Relaxed crystal structures

Na2CuSb (Cmcm), relaxed in HSE06:
{"group": "Cmcm", "cell": {"a": 9.303, "b": 7.699, "c": 5.557}, "sites": [["Na", "8g", 0.1751, 0.3526, 0.25], ["Cu", "4a", 0, 0, 0], ["Sb", "4c", 0, 0.7271, 0.25]]}

Cs3Cu3Sb2 (R-3m), relaxed in HSE06:
{"group": "R-3m", "cell": {"a": 6.68, "c": 22.309}, "sites": [["Cs", "3b", 0, 0, 0.5], ["Cs", "6c", 0, 0, 0.0869], ["Cu", "9e", 0.5, 0, 0], ["Sb", "6c", 0, 0, 0.2602]]}
